Relaxed structures from a DFT study of these cases:
- tricarbonyl(trimethylenemethane)ruthenium adsorbed on a full inhibitor layer of 2,2,6,6-tetramethyl-3,5-heptanedione (enol) (bound by Hthd + NH2* → C11H19O2* + NH3; 1.7 per nm²) on amorphous Si3N4 with 4.3 NH2 and 4.3 NH per nm²
- the reaction [C11H19O2]* + Ru(tmm)(CO)3 → [C11H19O2]Ru(tmm)(CO)2* + CO (Ru(tmm)(CO)3 = tricarbonyl(trimethylenemethane)ruthenium) at a full inhibitor layer of 2,2,6,6-tetramethyl-3,5-heptanedione (enol) (bound by Hthd + NH2* → C11H19O2* + NH3; 1.7 per nm²) on amorphous Si3N4 with 4.3 NH2 and 4.3 NH per nm²
- the reaction N-H* + Ru(tmm)(CO)3 → N-Ru(CO)3(tmm·H)* (Ru(tmm)(CO)3 = tricarbonyl(trimethylenemethane)ruthenium) at a full inhibitor layer of 2,2,6,6-tetramethyl-3,5-heptanedione (enol) (bound by Hthd + NH2* → C11H19O2* + NH3; 1.7 per nm²) on amorphous Si3N4 with 4.3 NH2 and 4.3 NH per nm²
- the reaction Ru(tmm)(CO)3 → Ru(tmm)(CO)2* + CO (Ru(tmm)(CO)3 = tricarbonyl(trimethylenemethane)ruthenium) at a full inhibitor layer of 2,2,6,6-tetramethyl-3,5-heptanedione (enol) (bound by Hthd + NH2* → C11H19O2* + NH3; 1.7 per nm²) on amorphous Si3N4 with 4.3 NH2 and 4.3 NH per nm²
- tricarbonyl(trimethylenemethane)ruthenium adsorbed on a full inhibitor layer of 2,2,6,6-tetramethyl-3,5-heptanedione (enol) (bound by Hthd + NH2* → C11H19O2* + NH3; 1.7 per nm²), less one molecule per cell, on amorphous Si3N4 with 4.3 NH2 and 4.3 NH per nm²
- the reaction N-H* + Ru(tmm)(CO)3 → N-Ru(CO)3(tmm·H)* (Ru(tmm)(CO)3 = tricarbonyl(trimethylenemethane)ruthenium) at a full inhibitor layer of 2,2,6,6-tetramethyl-3,5-heptanedione (enol) (bound by Hthd + NH2* → C11H19O2* + NH3; 1.7 per nm²), less one molecule per cell, on amorphous Si3N4 with 4.3 NH2 and 4.3 NH per nm²
- the reaction Ru(tmm)(CO)3 → Ru(tmm)(CO)2* + CO (Ru(tmm)(CO)3 = tricarbonyl(trimethylenemethane)ruthenium) at a full inhibitor layer of 2,2,6,6-tetramethyl-3,5-heptanedione (enol) (bound by Hthd + NH2* → C11H19O2* + NH3; 1.7 per nm²), less one molecule per cell, on amorphous Si3N4 with 4.3 NH2 and 4.3 NH per nm²
- the reaction [C11H19O2]* + Ru(tmm)(CO)3 → [C11H19O2]Ru(tmm)(CO)2* + CO (Ru(tmm)(CO)3 = tricarbonyl(trimethylenemethane)ruthenium) at a full inhibitor layer of 2,2,6,6-tetramethyl-3,5-heptanedione (enol) (bound by Hthd + NH2* → C11H19O2* + NH3; 1.7 per nm²), less one molecule per cell, on amorphous Si3N4 with 4.3 NH2 and 4.3 NH per nm²

They can include metastable forms and reference structures, such as a clean host or a free molecule. Learned potentials proposed many of the starting structures, and made any amorphous part.

A slab (C17H51N45O4RuSi31), relaxed in r2SCAN+rVV10 with the first 39 atoms held:
149
Lattice="10.7284 0 0 0.5929 10.8538 0 0 0 32.5" pbc="T T F"
H 2.188 4.547 6
H 5.754 2.33 6.18
H 10.494 4.261 6.169
H 3.997 7.335 6.398
H 6.981 8.052 6.418
H 3.483 2.948 6.589
H 6.258 10.457 6.727
H 5.228 4.859 6.786
Si 1.007 4.577 6.898
H 1.956 8.568 7.009
H 10.335 1.802 7.179
N 3.734 6.919 7.282
Si 5.192 1.868 7.478
N 3.711 2.662 7.536
N 8.811 6.255 7.483
H 2.967 10.382 7.474
N 5.474 0.144 7.553
H 8.732 0.884 7.606
H 11.187 8.916 7.608
N 0.959 6.191 7.706
Si 7.428 7.49 7.714
N 8.138 0.096 7.828
Si 4.791 5.75 7.882
Si 2.231 7.385 7.867
N 10.335 8.554 8.019
N 1.193 3.546 8.275
Si 10.277 6.88 8.401
N 3.258 10.443 8.433
Si 10.619 2.415 8.501
N 6.178 6.616 8.522
Si 6.697 0.455 8.707
N 6.376 2.136 8.839
Si 2.889 3.427 8.774
Si 9.291 9.658 8.783
Si 8.696 4.95 8.914
N 7.897 8.588 8.904
N 9.094 3.269 8.985
N 3.942 4.813 9.137
N 2.371 7.853 9.543
Si 2.258 0.796 9.608
N 0.542 1.143 9.558
Si 3.475 9.261 9.638
N 9.772 5.992 9.793
Si 7.499 3.026 9.851
N 7.279 4.748 9.908
N 3.072 2.262 9.994
N 4.976 8.633 9.991
Si 6.621 8.932 10.012
Si 6.406 6.2 10.222
N 7.104 10.533 10.332
N 9.662 10.54 10.288
Si 3.926 5.074 10.825
N 3.401 10.564 10.804
Si 10.539 0.265 10.896
Si 2.006 7.068 11.113
N 4.997 6.275 11.229
N 6.932 7.644 11.179
N 2.312 5.337 11.285
Si 10.032 5.762 11.447
N 7.795 2.445 11.466
Si 8.446 10.307 11.464
Si 3.643 2.438 11.617
N 4.646 3.766 11.596
Si 4.774 7.952 11.639
N 0.979 9.675 11.606
N 10.51 4.127 11.775
N 0.417 7.028 11.762
N 3.078 8.016 12.146
N 4.714 1.243 12.222
N 9.011 8.821 12.236
N 10.481 1.364 12.266
Si 9.438 2.785 12.27
Si 4.32 10.703 12.272
Si 1.428 4.258 12.373
Si 10.668 8.555 12.396
Si 6.437 1.693 12.519
H 5.077 3.986 12.488
N 2.201 2.705 12.576
N 8.725 6.053 12.55
Si 7.94 7.542 12.555
N 5.222 9.295 12.682
H 6.182 9.615 12.781
N 7.233 0.209 12.851
Si 2.137 9.352 12.867
Si 1.258 1.392 13.223
H 8.522 5.297 13.198
N 2.896 10.843 13.314
H 5.785 5.306 13.636
H 7.789 0.167 13.709
N 6.28 2.703 13.858
N 9.086 3.262 13.902
N 0.844 8.783 13.861
N 1.326 4.888 13.985
H 4.037 5.562 14.142
H 1.174 5.887 14.063
H 7.022 3.301 14.182
N 7.318 7.841 14.218
H 9.913 3.706 14.301
H 7.12 8.838 14.284
C 5.078 5.481 14.435
H 8.85 2.479 14.506
H 5.478 2.667 14.463
H 2.075 4.611 14.605
H 0.941 8.183 14.665
O 0.863 1.787 14.78
H 8.166 7.726 14.776
O 9.131 0.423 14.99
H 3.277 2.57 14.972
H 3.775 0.913 15.34
H 7.559 4.853 15.342
C 4.379 8.269 15.509
O 3.375 8.843 15.499
C 3.496 1.871 15.783
C 5.427 5.072 15.76
Ru 5.803 7.089 15.761
H 6.74 0.851 15.859
C 1.041 1.278 16.006
C 6.816 5.104 16.091
H 7.576 9.967 16.063
C 9.422 0.433 16.184
H 4.347 2.257 16.35
C 6.979 0.072 16.585
H 1.632 3.792 16.599
H 3.51 5.724 16.567
C 0.048 0.629 16.661
C 2.308 1.717 16.734
C 4.569 5.627 16.778
H 7.105 4.926 17.12
H 6.188 0.034 17.336
C 8.324 0.333 17.255
H 8.053 2.496 17.277
C 1.98 3.088 17.358
C 6.37 7.895 17.362
H 3.435 10.586 17.452
H 0.244 0.381 17.692
C 2.708 0.741 17.845
H 2.873 3.502 17.831
H 4.819 5.454 17.819
H 9.346 9.107 17.754
C 8.264 1.687 17.981
H 1.196 2.99 18.111
H 3.655 1.069 18.279
C 9.234 10.071 18.257
O 6.561 8.249 18.445
H 9.201 1.915 18.493
H 1.979 0.707 18.656
H 7.464 1.668 18.725
H 10.145 10.269 18.822
H 8.414 9.974 18.968

A slab (C11H45N45O2Si31), relaxed in r2SCAN+rVV10 with the first 39 atoms held:
134
Lattice="10.7284 0 0 0.5929 10.8538 0 0 0 27.5" pbc="T T F"
H 2.188 4.547 6
H 5.754 2.33 6.18
H 10.494 4.261 6.169
H 3.997 7.335 6.398
H 6.981 8.052 6.417
H 3.483 2.948 6.589
H 6.258 10.457 6.727
H 5.228 4.859 6.786
Si 1.007 4.577 6.898
H 1.956 8.568 7.009
H 10.335 1.802 7.178
N 3.734 6.919 7.282
Si 5.192 1.868 7.478
N 3.711 2.662 7.536
N 8.811 6.255 7.483
H 2.967 10.382 7.474
N 5.474 0.144 7.553
H 8.732 0.884 7.605
H 11.187 8.916 7.608
N 0.959 6.191 7.706
Si 7.428 7.49 7.714
N 8.138 0.096 7.828
Si 4.791 5.75 7.882
Si 2.231 7.385 7.867
N 10.335 8.554 8.019
N 1.193 3.546 8.275
Si 10.277 6.88 8.401
N 3.258 10.443 8.433
Si 10.619 2.415 8.501
N 6.178 6.616 8.522
Si 6.697 0.455 8.707
N 6.376 2.136 8.839
Si 2.889 3.427 8.774
Si 9.291 9.658 8.783
Si 8.696 4.95 8.914
N 7.897 8.588 8.904
N 9.094 3.269 8.985
N 3.942 4.813 9.137
N 2.371 7.853 9.543
Si 2.252 0.796 9.612
N 0.532 1.136 9.559
Si 3.472 9.261 9.639
Si 7.499 3.03 9.847
N 9.788 5.978 9.785
N 7.278 4.749 9.903
N 3.063 2.265 10.004
N 4.974 8.642 9.991
Si 6.621 8.933 10.005
Si 6.405 6.202 10.217
N 7.096 10.533 10.337
N 9.644 10.516 10.307
Si 3.924 5.075 10.826
N 3.393 10.564 10.814
Si 10.521 0.259 10.895
Si 2.005 7.064 11.109
N 6.931 7.644 11.149
N 4.997 6.272 11.224
N 2.307 5.331 11.281
Si 10.045 5.756 11.438
N 7.794 2.466 11.468
Si 8.422 10.292 11.493
Si 3.639 2.44 11.63
N 4.63 3.775 11.618
Si 4.793 7.946 11.631
N 0.956 9.674 11.615
N 10.518 4.117 11.777
N 0.414 7.037 11.751
N 3.084 8.011 12.136
N 4.715 1.25 12.239
N 10.474 1.354 12.266
Si 9.439 2.784 12.277
N 8.97 8.811 12.312
Si 4.33 10.701 12.278
Si 1.427 4.248 12.374
Si 10.642 8.547 12.408
Si 6.439 1.732 12.529
H 5.1 3.997 12.493
N 8.761 6.044 12.533
N 2.198 2.692 12.598
Si 7.892 7.492 12.565
N 5.221 9.288 12.699
Si 2.137 9.34 12.837
N 7.234 0.249 12.861
H 6.182 9.589 12.857
H 8.432 5.259 13.085
Si 1.248 1.373 13.221
N 2.897 10.822 13.328
H 7.754 0.158 13.733
N 6.261 2.829 13.823
N 9.099 3.218 13.921
N 0.866 8.76 13.865
N 1.33 4.887 13.986
H 1.005 5.847 14.025
N 6.961 7.395 13.993
H 7.098 3.294 14.161
H 6.226 8.039 14.239
H 9.885 3.744 14.299
H 8.982 2.4 14.515
H 2.196 4.824 14.506
H 5.605 2.598 14.552
H 0.991 8.068 14.589
O 0.819 1.706 14.796
H 7.384 6.973 14.804
H 3.323 2.307 14.935
O 9.029 0.488 15.083
H 7.698 9.67 15.436
H 3.818 0.692 15.455
H 9.646 8.122 15.671
C 3.508 1.677 15.807
C 1.047 1.088 15.959
C 10.125 10.808 16.068
H 4.326 2.117 16.386
H 1.606 3.633 16.352
C 0.154 0.23 16.52
C 7.811 9.948 16.484
H 6.835 0.11 16.605
C 2.274 1.587 16.712
C 9.773 8.417 16.714
C 9.27 9.852 16.928
H 10.83 8.318 16.975
H 7.199 9.272 17.087
C 1.905 3.006 17.193
H 9.201 7.729 17.344
H 1.04 10.64 17.456
H 3.399 10.537 17.624
H 2.768 3.461 17.687
C 2.621 0.718 17.921
H 1.078 2.968 17.906
H 3.53 1.103 18.388
C 9.368 10.217 18.416
H 8.547 0.419 18.582
H 1.834 0.733 18.677
H 10.356 10.012 18.832
H 8.646 9.623 18.981

A slab (C18H51N45O5RuSi31), relaxed in r2SCAN+rVV10 with the first 39 atoms held:
151
Lattice="10.7284 0 0 0.5929 10.8538 0 0 0 32.5" pbc="T T F"
H 2.188 4.547 6
H 5.754 2.33 6.18
H 10.494 4.261 6.169
H 3.997 7.335 6.398
H 6.981 8.052 6.418
H 3.483 2.948 6.589
H 6.258 10.457 6.727
H 5.228 4.859 6.786
Si 1.007 4.577 6.898
H 1.956 8.568 7.009
H 10.335 1.802 7.179
N 3.734 6.919 7.282
Si 5.192 1.868 7.478
N 3.711 2.662 7.536
N 8.811 6.255 7.483
H 2.967 10.382 7.474
N 5.474 0.144 7.553
H 8.732 0.884 7.606
H 11.187 8.916 7.608
N 0.959 6.191 7.706
Si 7.428 7.49 7.714
N 8.138 0.096 7.828
Si 4.791 5.75 7.882
Si 2.231 7.385 7.867
N 10.335 8.554 8.019
N 1.193 3.546 8.275
Si 10.277 6.88 8.401
N 3.258 10.443 8.433
Si 10.619 2.415 8.501
N 6.178 6.616 8.522
Si 6.697 0.455 8.707
N 6.376 2.136 8.839
Si 2.889 3.427 8.774
Si 9.291 9.658 8.783
Si 8.696 4.95 8.914
N 7.897 8.588 8.904
N 9.094 3.269 8.985
N 3.942 4.813 9.137
N 2.371 7.853 9.543
Si 2.258 0.793 9.611
N 0.54 1.139 9.557
Si 3.481 9.258 9.638
Si 7.496 3.032 9.842
N 9.782 5.985 9.783
N 7.277 4.749 9.896
N 3.07 2.26 9.996
N 4.981 8.633 9.99
Si 6.631 8.929 10.027
Si 6.421 6.208 10.229
N 7.102 10.537 10.342
N 9.651 10.533 10.298
Si 3.934 5.072 10.823
N 3.41 10.563 10.812
Si 10.53 0.261 10.889
Si 2 7.059 11.111
N 5.009 6.265 11.24
N 6.936 7.647 11.186
N 2.318 5.328 11.29
Si 10.014 5.759 11.434
N 7.795 2.463 11.463
Si 8.436 10.299 11.488
Si 3.653 2.44 11.615
N 4.663 3.758 11.571
Si 4.795 7.945 11.63
N 0.973 9.676 11.604
N 10.505 4.119 11.758
N 0.408 7.023 11.764
N 3.081 8.003 12.133
N 4.726 1.255 12.246
N 10.485 1.36 12.261
Si 9.439 2.782 12.251
N 9.003 8.823 12.272
Si 4.346 10.703 12.275
H 5.138 3.972 12.442
Si 1.415 4.249 12.355
Si 10.661 8.553 12.402
Si 6.451 1.724 12.523
N 8.683 6.016 12.485
N 2.209 2.707 12.578
Si 7.921 7.532 12.626
N 5.196 9.278 12.694
Si 2.151 9.348 12.832
N 7.262 0.254 12.869
H 6.133 9.456 13.03
Si 1.266 1.386 13.207
H 8.521 5.293 13.177
N 2.907 10.838 13.322
H 7.809 0.179 13.725
N 6.275 2.817 13.822
N 9.107 3.222 13.905
N 0.881 8.769 13.861
N 1.238 4.881 13.969
H 0.909 5.841 13.966
O 4.261 5.279 14.104
H 7.076 3.339 14.152
N 7.327 7.78 14.192
H 9.95 3.657 14.282
H 7.542 8.738 14.448
H 8.924 2.402 14.479
H 5.543 2.681 14.5
H 2.097 4.858 14.502
C 5.06 5.937 14.587
H 1.001 8.077 14.585
O 0.826 1.772 14.761
H 3.162 2.811 14.932
H 9.652 6.536 14.93
O 9.115 0.41 15.095
H 3.684 1.19 15.393
H 8.188 4.711 15.472
C 3.39 2.167 15.782
Ru 6.185 6.921 15.753
H 9.571 8.086 15.79
C 5.134 8.523 15.753
H 6.63 0.671 15.854
C 9.541 7.002 15.907
O 4.48 9.451 15.856
C 0.965 1.491 16.044
H 7.73 9.886 16.223
C 9.368 0.596 16.283
H 4.236 2.595 16.329
C 7.723 5.295 16.259
H 1.428 4.064 16.417
H 10.389 6.697 16.533
C 8.306 6.53 16.605
C 6.964 0.015 16.66
C 2.205 2.051 16.742
C 10.685 0.937 16.772
H 7.671 2.603 16.861
H 7.19 4.725 17.009
C 1.813 3.458 17.239
C 5.163 6.213 17.171
C 8.227 0.564 17.32
H 6.751 10.785 17.394
C 7.636 7.393 17.493
H 2.819 0.163 17.636
H 8.029 8.389 17.629
C 7.957 2.017 17.736
H 2.686 3.955 17.668
H 0.114 0.88 17.838
C 2.63 1.193 17.939
H 1.039 3.392 18.007
O 4.521 5.802 18.028
H 8.836 2.483 18.188
H 7.104 6.996 18.348
H 9.643 9.627 18.275
H 3.552 1.603 18.358
H 7.135 2.054 18.457
C 9.212 10.591 18.552
H 1.887 1.191 18.738
H 9.349 0.258 19.173
H 8.331 10.406 19.172

A slab (C18H51N45O5RuSi31), relaxed in r2SCAN+rVV10 with the first 39 atoms held:
151
Lattice="10.7284 0 0 0.5929 10.8538 0 0 0 32.5" pbc="T T F"
H 2.188 4.547 6
H 5.754 2.33 6.18
H 10.494 4.261 6.169
H 3.997 7.335 6.398
H 6.981 8.052 6.418
H 3.483 2.948 6.589
H 6.258 10.457 6.727
H 5.228 4.859 6.786
Si 1.007 4.577 6.898
H 1.956 8.568 7.009
H 10.335 1.802 7.179
N 3.734 6.919 7.282
Si 5.192 1.868 7.478
N 3.711 2.662 7.536
N 8.811 6.255 7.483
H 2.967 10.382 7.474
N 5.474 0.144 7.553
H 8.732 0.884 7.606
H 11.187 8.916 7.608
N 0.959 6.191 7.706
Si 7.428 7.49 7.714
N 8.138 0.096 7.828
Si 4.791 5.75 7.882
Si 2.231 7.385 7.867
N 10.335 8.554 8.019
N 1.193 3.546 8.275
Si 10.277 6.88 8.401
N 3.258 10.443 8.433
Si 10.619 2.415 8.501
N 6.178 6.616 8.522
Si 6.697 0.455 8.707
N 6.376 2.136 8.839
Si 2.889 3.427 8.774
Si 9.291 9.658 8.783
Si 8.696 4.95 8.914
N 7.897 8.588 8.904
N 9.094 3.269 8.985
N 3.942 4.813 9.137
N 2.371 7.853 9.543
Si 2.258 0.793 9.611
N 0.54 1.139 9.558
Si 3.481 9.258 9.638
Si 7.496 3.032 9.842
N 9.782 5.986 9.783
N 7.277 4.749 9.896
N 3.071 2.259 9.995
N 4.981 8.634 9.99
Si 6.631 8.929 10.026
Si 6.421 6.208 10.229
N 7.102 10.537 10.343
N 9.652 10.532 10.298
Si 3.935 5.072 10.823
N 3.409 10.563 10.812
Si 10.531 0.26 10.89
Si 2.001 7.059 11.111
N 5.009 6.265 11.24
N 6.935 7.648 11.186
N 2.319 5.328 11.289
Si 10.015 5.758 11.434
N 7.796 2.462 11.462
Si 8.436 10.298 11.488
Si 3.653 2.439 11.614
N 4.664 3.757 11.57
Si 4.796 7.945 11.63
N 0.973 9.674 11.606
N 10.505 4.118 11.757
N 0.408 7.022 11.765
N 3.081 8.003 12.134
N 4.727 1.254 12.245
N 10.486 1.359 12.262
Si 9.44 2.781 12.251
N 9.002 8.822 12.273
Si 4.346 10.703 12.276
H 5.139 3.97 12.44
Si 1.416 4.248 12.354
Si 10.661 8.552 12.403
Si 6.451 1.722 12.523
N 8.682 6.014 12.484
N 2.209 2.706 12.577
Si 7.92 7.53 12.627
N 5.196 9.279 12.695
Si 2.151 9.347 12.834
N 7.262 0.253 12.869
H 6.136 9.463 13.022
Si 1.267 1.387 13.208
H 8.52 5.292 13.176
N 2.907 10.838 13.323
H 7.81 0.179 13.725
N 6.277 2.818 13.82
N 9.11 3.219 13.906
N 0.881 8.767 13.862
N 1.238 4.881 13.967
H 0.919 5.845 13.963
H 7.082 3.332 14.15
O 4.251 5.272 14.096
N 7.327 7.773 14.194
H 9.952 3.659 14.281
H 7.531 8.734 14.448
H 8.933 2.398 14.48
H 5.552 2.675 14.504
H 2.094 4.848 14.504
C 5.05 5.931 14.577
H 1 8.077 14.588
O 0.837 1.779 14.764
H 3.182 2.783 14.917
H 9.645 6.505 14.934
O 9.13 0.413 15.095
H 3.727 1.177 15.402
H 8.172 4.689 15.466
Ru 6.177 6.909 15.747
C 3.417 2.154 15.777
H 9.564 8.056 15.792
C 5.134 8.516 15.752
H 6.668 0.69 15.901
C 9.531 6.973 15.911
O 4.486 9.448 15.858
C 0.997 1.46 16.037
H 7.742 9.887 16.221
C 9.408 0.558 16.282
H 4.254 2.604 16.32
C 7.705 5.273 16.253
H 1.429 4.034 16.39
H 10.377 6.666 16.54
C 8.293 6.504 16.605
C 7.001 0.008 16.685
C 2.23 2.033 16.735
C 10.736 0.869 16.76
H 7.783 2.586 16.949
H 7.164 4.702 16.998
C 1.821 3.44 17.217
C 5.153 6.201 17.162
C 8.284 0.516 17.339
H 6.798 10.775 17.429
C 7.623 7.37 17.491
H 2.687 3.951 17.644
H 8.02 8.364 17.629
H 2.854 0.158 17.651
H 0.182 0.776 17.82
C 8.051 1.961 17.802
C 2.661 1.192 17.941
H 1.047 3.371 17.984
O 4.508 5.79 18.018
H 9.683 9.537 18.227
H 8.941 2.387 18.27
H 7.089 6.974 18.346
H 3.582 1.611 18.352
H 7.23 1.995 18.524
C 9.276 10.501 18.54
H 1.92 1.199 18.741
H 9.435 0.137 19.161
H 8.403 10.316 19.171

A slab (C11H45N45O2Si31), relaxed in r2SCAN+rVV10 with the first 39 atoms held:
134
Lattice="10.7284 0 0 0.5929 10.8538 0 0 0 27.5" pbc="T T F"
H 2.188 4.547 6
H 5.754 2.33 6.18
H 10.494 4.261 6.169
H 3.997 7.335 6.398
H 6.981 8.052 6.417
H 3.483 2.948 6.589
H 6.258 10.457 6.727
H 5.228 4.859 6.786
Si 1.007 4.577 6.898
H 1.956 8.568 7.009
H 10.335 1.802 7.178
N 3.734 6.919 7.282
Si 5.192 1.868 7.478
N 3.711 2.662 7.536
N 8.811 6.255 7.483
H 2.967 10.382 7.474
N 5.474 0.144 7.553
H 8.732 0.884 7.605
H 11.187 8.916 7.608
N 0.959 6.191 7.706
Si 7.428 7.49 7.714
N 8.138 0.096 7.828
Si 4.791 5.75 7.882
Si 2.231 7.385 7.867
N 10.335 8.554 8.019
N 1.193 3.546 8.275
Si 10.277 6.88 8.401
N 3.258 10.443 8.433
Si 10.619 2.415 8.501
N 6.178 6.616 8.522
Si 6.697 0.455 8.707
N 6.376 2.136 8.839
Si 2.889 3.427 8.774
Si 9.291 9.658 8.783
Si 8.696 4.95 8.914
N 7.897 8.588 8.904
N 9.094 3.269 8.985
N 3.942 4.813 9.137
N 2.371 7.853 9.543
Si 2.256 0.793 9.618
N 0.532 1.132 9.561
Si 3.486 9.258 9.629
Si 7.502 3.03 9.843
N 9.793 5.973 9.781
N 7.274 4.743 9.889
N 3.064 2.265 10.007
N 4.978 8.62 9.993
Si 6.634 8.92 10.033
Si 6.425 6.201 10.215
N 7.095 10.531 10.349
N 9.637 10.503 10.321
Si 3.927 5.087 10.826
N 3.425 10.556 10.809
Si 10.515 0.259 10.896
Si 1.975 7.055 11.096
N 7.019 7.601 11.111
N 5.017 6.275 11.248
N 2.303 5.331 11.273
Si 10.038 5.743 11.431
N 7.802 2.481 11.465
Si 8.413 10.304 11.522
Si 3.644 2.447 11.633
N 4.626 3.787 11.618
Si 4.721 7.939 11.617
N 0.964 9.676 11.61
N 10.528 4.112 11.766
N 0.393 7.038 11.753
N 3.045 7.984 12.131
N 4.734 1.272 12.248
N 10.482 1.353 12.27
Si 9.446 2.786 12.277
Si 4.382 10.704 12.26
Si 1.43 4.249 12.371
Si 10.649 8.557 12.419
N 8.977 8.835 12.376
Si 6.461 1.76 12.536
H 5.113 3.993 12.488
N 8.736 6.014 12.504
Si 7.923 7.496 12.547
N 2.202 2.697 12.602
N 5.23 9.271 12.611
Si 2.152 9.35 12.824
N 7.281 0.305 12.881
Si 1.264 1.37 13.215
H 8.548 5.298 13.196
N 2.931 10.826 13.311
H 5.906 9.193 13.361
H 7.769 0.192 13.766
N 6.274 2.886 13.813
N 9.126 3.228 13.923
N 0.883 8.782 13.867
N 1.32 4.894 13.979
H 1.048 5.869 14.021
N 7.01 7.592 14.014
H 7.13 3.316 14.152
H 6.333 6.857 14.182
H 9.923 3.748 14.287
H 9.008 2.415 14.528
H 2.147 4.763 14.546
H 5.641 2.635 14.558
H 1.004 8.109 14.608
O 0.83 1.648 14.806
H 3.602 1.671 14.813
H 7.547 7.741 14.856
O 8.933 0.633 15.244
H 2.89 3.056 15.649
H 7.598 9.863 15.572
H 9.614 8.262 15.653
H 3.895 10.188 15.732
C 3.357 2.081 15.793
C 1.077 0.973 15.928
C 9.474 0.039 16.175
H 4.286 2.221 16.352
C 0.128 0.223 16.551
C 2.452 1.142 16.587
C 7.758 10.042 16.636
C 9.715 8.484 16.717
C 3.74 10.631 16.716
H 6.795 0.193 16.851
H 10.766 8.353 16.984
C 9.229 9.908 17.02
H 7.159 9.326 17.204
H 4.712 10.765 17.197
H 9.127 7.759 17.288
H 3.155 9.937 17.323
H 1.043 10.579 17.453
H 1.742 2.715 17.922
C 2.25 1.751 17.987
H 3.223 1.906 18.459
C 9.381 10.199 18.519
H 1.659 1.101 18.634
H 8.546 0.387 18.745
H 10.388 9.997 18.884
H 8.694 9.563 19.082

A slab (C18H51N45O5RuSi31), relaxed in r2SCAN+rVV10 with the first 39 atoms held:
151
Lattice="10.7284 0 0 0.5929 10.8538 0 0 0 32.5" pbc="T T F"
H 2.188 4.547 6
H 5.754 2.33 6.18
H 10.494 4.261 6.169
H 3.997 7.335 6.398
H 6.981 8.052 6.418
H 3.483 2.948 6.589
H 6.258 10.457 6.727
H 5.228 4.859 6.786
Si 1.007 4.577 6.898
H 1.956 8.568 7.009
H 10.335 1.802 7.179
N 3.734 6.919 7.282
Si 5.192 1.868 7.478
N 3.711 2.662 7.536
N 8.811 6.255 7.483
H 2.967 10.382 7.474
N 5.474 0.144 7.553
H 8.732 0.884 7.606
H 11.187 8.916 7.608
N 0.959 6.191 7.706
Si 7.428 7.49 7.714
N 8.138 0.096 7.828
Si 4.791 5.75 7.882
Si 2.231 7.385 7.867
N 10.335 8.554 8.019
N 1.193 3.546 8.275
Si 10.277 6.88 8.401
N 3.258 10.443 8.433
Si 10.619 2.415 8.501
N 6.178 6.616 8.522
Si 6.697 0.455 8.707
N 6.376 2.136 8.839
Si 2.889 3.427 8.774
Si 9.291 9.658 8.783
Si 8.696 4.95 8.914
N 7.897 8.588 8.904
N 9.094 3.269 8.985
N 3.942 4.813 9.137
N 2.371 7.853 9.543
Si 2.261 0.795 9.619
N 0.537 1.133 9.559
Si 3.486 9.259 9.629
Si 7.498 3.029 9.837
N 9.792 5.974 9.78
N 7.275 4.742 9.892
N 3.066 2.268 10.012
N 4.981 8.625 9.998
Si 6.638 8.92 10.038
Si 6.425 6.2 10.215
N 7.101 10.532 10.348
N 9.644 10.511 10.317
Si 3.925 5.088 10.827
N 3.429 10.558 10.81
Si 10.526 0.258 10.893
Si 1.971 7.057 11.098
N 7.025 7.596 11.108
N 5.015 6.278 11.246
N 2.301 5.334 11.275
Si 10.034 5.742 11.43
N 7.794 2.462 11.452
Si 8.425 10.322 11.513
Si 3.644 2.449 11.642
N 4.625 3.789 11.621
Si 4.716 7.941 11.615
N 0.966 9.669 11.598
N 10.526 4.106 11.751
N 0.387 7.041 11.751
N 3.043 7.985 12.135
N 4.738 1.273 12.26
N 10.491 1.349 12.268
Si 9.444 2.773 12.259
Si 4.383 10.706 12.264
Si 1.425 4.248 12.369
Si 10.643 8.561 12.415
N 8.966 8.849 12.379
H 5.104 4.002 12.494
N 8.738 6.02 12.508
Si 6.466 1.777 12.55
N 2.203 2.699 12.614
Si 7.919 7.5 12.55
N 5.247 9.276 12.602
Si 2.148 9.353 12.821
N 7.376 0.372 12.883
Si 1.261 1.377 13.232
H 8.546 5.291 13.187
N 2.925 10.829 13.31
H 5.815 9.137 13.432
N 6.247 2.897 13.826
H 8.043 10.775 13.78
N 9.118 3.257 13.878
N 0.875 8.797 13.858
N 1.298 4.885 13.977
H 1.025 5.858 14.041
N 7.016 7.609 14.027
H 7.085 3.325 14.202
H 9.936 3.748 14.235
H 6.364 6.853 14.203
H 8.909 2.525 14.555
H 5.59 2.649 14.552
H 2.098 4.725 14.574
H 0.974 8.154 14.629
H 3.563 1.592 14.81
O 0.767 1.66 14.814
H 7.593 7.714 14.853
H 8.074 4.801 15.398
H 9.56 8.862 15.382
H 3.746 10.087 15.644
H 7.435 10.284 15.571
H 2.929 2.975 15.716
C 3.343 1.969 15.808
C 0.991 1.016 15.962
O 8.71 1.513 16.119
H 10.5 4.478 16.078
H 4.279 2.038 16.368
C 7.835 4.936 16.446
C 9.291 0.485 16.534
C 9.563 8.839 16.474
C 10.719 0.384 16.644
C 2.396 1.049 16.578
C 3.6 10.494 16.645
H 6.84 5.293 16.685
C 7.574 10.338 16.653
H 8.935 8.015 16.823
H 10.586 8.632 16.796
H 6.587 0.44 16.992
C 10.168 4.625 17.099
H 6.981 9.536 17.098
C 9.038 10.159 17.05
H 4.568 10.554 17.147
H 2.968 9.81 17.214
C 8.893 5.205 17.362
H 0.925 10.605 17.454
Ru 8.522 3.21 17.755
H 10.948 4.75 17.84
C 2.267 1.608 18.009
H 1.784 2.588 18.001
C 6.831 2.661 18.348
H 3.262 1.716 18.444
C 9.121 10.099 18.587
H 1.679 0.956 18.654
C 8.49 5.112 18.745
O 5.782 2.45 18.783
H 8.595 9.204 18.928
H 10.149 10.041 18.947
H 8.055 0.115 19.042
H 7.499 5.453 19.02
C 9.517 2.357 19.098
H 9.246 5.223 19.514
O 10.131 1.971 19.995
O 6.714 2.674 23.712
C 7.146 2.943 24.716
